Relaxed surfaces of AgZn2GaS4 (I-4)

Miller indices refer to the conventional cell with roughly a = 5.5 Å, c = 10.7 Å. A slab's termination, or an adsorbate's site, needn't be the most stable one. Unless it was free, the lattice is the bulk crystal's, which may come from another functional.

A (102) slab (6 Ag, 6 Ga, 24 S and 12 Zn atoms), relaxed in r2SCAN with the first 16 atoms held:
48
Lattice="5.4558 0 0 0 15.5049 0 0 0 24.3166" pbc="T T F"
S 4.196 1.955 11.076
Ga 0 0.037 11.171
Zn 0 3.913 11.171
Zn 0 7.789 11.171
S 3.988 9.632 11.153
Ag 0 11.665 11.171
S 4.038 13.735 11.154
S 4.146 5.835 11.303
S 1.468 7.788 13.014
Ag 2.728 1.993 13.109
S 1.31 4.062 13.092
Ga 2.728 5.869 13.109
Zn 2.728 9.746 13.109
Zn 2.728 13.622 13.109
S 1.26 15.465 13.091
S 1.418 11.668 13.241
S 4.389 5.852 6.853
S 3.864 2.231 7.185
S 3.985 13.419 7.15
S 4.008 9.65 7.372
Ag 4.984 0.088 7.64
Ga 5.061 3.965 7.793
Zn 5.16 7.747 7.772
Zn 5.11 11.648 7.849
Ag 3.013 5.825 8.973
Zn 2.84 13.639 9.096
Zn 2.723 1.904 9.184
S 1.32 3.888 9.249
Ga 2.702 9.702 9.243
S 1.513 11.634 9.169
S 1.4 0 9.335
S 1.388 7.807 9.277
Zn 5.427 4.031 15.036
S 4.049 5.894 14.977
S 4.098 9.803 14.994
S 4.188 13.598 14.974
S 4.235 2.011 15.136
Ga 0.008 11.675 15.097
Zn 0.061 15.479 15.12
Ag 0.311 7.858 15.358
Ga 2.381 2.09 16.351
Zn 2.371 9.701 16.544
Zn 2.415 5.996 16.558
Ag 2.325 13.569 16.622
S 1.357 3.985 16.939
S 1.333 0.296 17.03
S 1.083 11.51 17.059
S 1.614 7.811 17.49

A (103) slab (4 Ag, 4 Ga, 16 S and 8 Zn atoms), relaxed in r2SCAN with the first 12 atoms held:
32
Lattice="5.4558 0 0 -2.7279 9.8645 0 0 0 26.1948" pbc="T T F"
S 1.468 6.512 10.901
Zn 2.728 8.413 11.379
S 4.146 0.408 11.886
Zn 0 2.35 12.141
S 3.988 4.16 12.484
Ag 0 6.15 12.902
S -1.418 8.183 13.292
Ga 2.728 0.087 13.664
S 1.468 1.986 13.947
Zn 2.728 3.887 14.426
S 1.418 5.747 14.932
Zn 2.728 7.688 15.187
S 1.241 7.392 7.173
S 4.422 1.245 7.561
Ga 2.317 9.029 8.063
S 4.045 4.916 8.735
Zn -0.265 2.956 8.777
Zn -0.003 6.796 8.964
S -1.401 8.734 9.508
Ag 2.943 0.856 9.55
S 1.408 2.783 10.311
Ga 2.752 4.666 10.572
S 1.36 9.586 15.513
Ag 0.32 1.615 16.213
S 4.06 3.603 16.335
Ga 0.006 5.416 16.724
S -1.193 7.411 16.998
Zn -0.219 9.534 17.107
Zn 2.308 3.189 17.809
S 1.551 1.162 18.379
Ag 2.63 6.428 18.372
S 0.947 4.832 18.711

A (101) slab (3 Ag, 3 Ga, 12 S and 6 Zn atoms), relaxed in r2SCAN with the first 10 atoms held:
24
Lattice="5.4558 0 0 -2.7279 6.1463 0 0 0 28.3985" pbc="T T F"
S 1.31 5.683 11.42
Ag 2.728 3.725 12.089
S 1.26 1.789 12.712
Zn 2.728 0.046 13.311
S -1.31 4.38 14.052
Zn 0 2.514 14.533
S 4.196 0.626 15.06
Ga 2.728 4.982 15.756
S 1.31 3.262 16.309
Ag 2.728 1.303 16.978
S 1.105 4.103 7.597
Ag 2.669 5.806 7.838
Zn 2.43 2.816 8.861
S 1.492 0.737 9.211
Zn 0.142 4.962 9.534
S -1.188 3.096 10.16
Ga -0.014 1.246 10.933
S -1.515 5.538 17.572
Zn -0.026 3.87 18.242
S 4.252 1.943 18.878
Zn -2.711 6.141 19.6
S 1.365 4.319 20.037
Ga 2.364 2.319 20.057
S 1.577 0.616 21.106
